Bi2AlS4Br (C2/m)

Bi2AlS4Br was derived from Sb2AlS4Br (C2/m; itself a constructed crystal) by replacing Sb by Bi.

Our DFT code relaxed the cell in r2SCAN+D3(BJ), with our DFT code's soft PAW datasets, plane waves to 500 eV, Gaussian smearing of 0.02 eV. A copy was also relaxed with the hybrid HSE06+D3(BJ) (our DFT code) and rVV10 (our DFT code).

Computing times, on virtual CPUs of a shared AMD EPYC server
Method | k-points | One run
r2SCAN+D3(BJ) (our DFT code) | 7×7×7 | 97 s on 1 CPU
rVV10 (our DFT code) | 7×7×7 | 63 s on 1 CPU
DD-r2SCANH (VASP) | 4×4×4 | not given
HSE06+D3(BJ) (our DFT code) | 4×4×4 | 46 s on 2 CPUs
One run is the wall time to compute the 8-atom cell from scratch, at fixed geometry with those k-points, plus any analysis of its bands, orbitals and charges, which differs between methods. One run of DD-r2SCANH (VASP) leaves out the run for its permittivity. Semilocal runs correct the energies, forces and stresses of HSE06+D3(BJ) (our DFT code) for a coarse k-mesh, and a single run's time leaves them out.

Spin-orbit coupling is left out of the properties listed below, though the crystal holds Bi. The formation energy's elemental references include the Br2 molecule and the S8 molecule. HSE06+D3(BJ) (our DFT code): In tests on layered crystals, this functional made a layer's own lattice about 1% too small, and put the layers about 3% too close. The HSE06+D3(BJ) k-mesh is coarse, which can put its gap about 0.05 eV off.

Property | r2SCAN+D3(BJ) | HSE06+D3(BJ) | rVV10
Band gap (eV) | 2.18 | 2.45 | 1.71
Formation energy (eV/atom) | −0.858 | −0.869 | −0.804
Volume per atom (Å³) | 23.71 | 22.28 | 24.47
Bulk modulus (GPa) | n/a | 40 | 33
Harmonic-mean electron mass (m_e) | 0.419 | 0.356 | 0.386
Harmonic-mean hole mass (m_e) | 0.64 | n/a | 0.67

In r2SCAN+D3(BJ) the gap is nearly direct; the valence edge is mainly S p.

At 0 K, r2SCAN+D3(BJ) finds no imaginary vibration at the zone centre.

{"space_group": "C2/m (No. 12)", "abc_angstrom": [12.064, 3.773, 9.385], "angles": [90, 117.35, 90], "sites": [["Al", "2a", 0, 0, 0], ["S", "4i", 0.1529, 0, 0.2748], ["S", "4i", 0.3904, 0, 0.0568], ["Br", "2d", 0, 0.5, 0.5], ["Bi", "4i", 0.2062, 0, 0.758]]}

Al has 6 S at 2.38 to 2.50 Å; Bi has 2 Br at 3.17 and 3 S at 2.65 to 2.66 Å.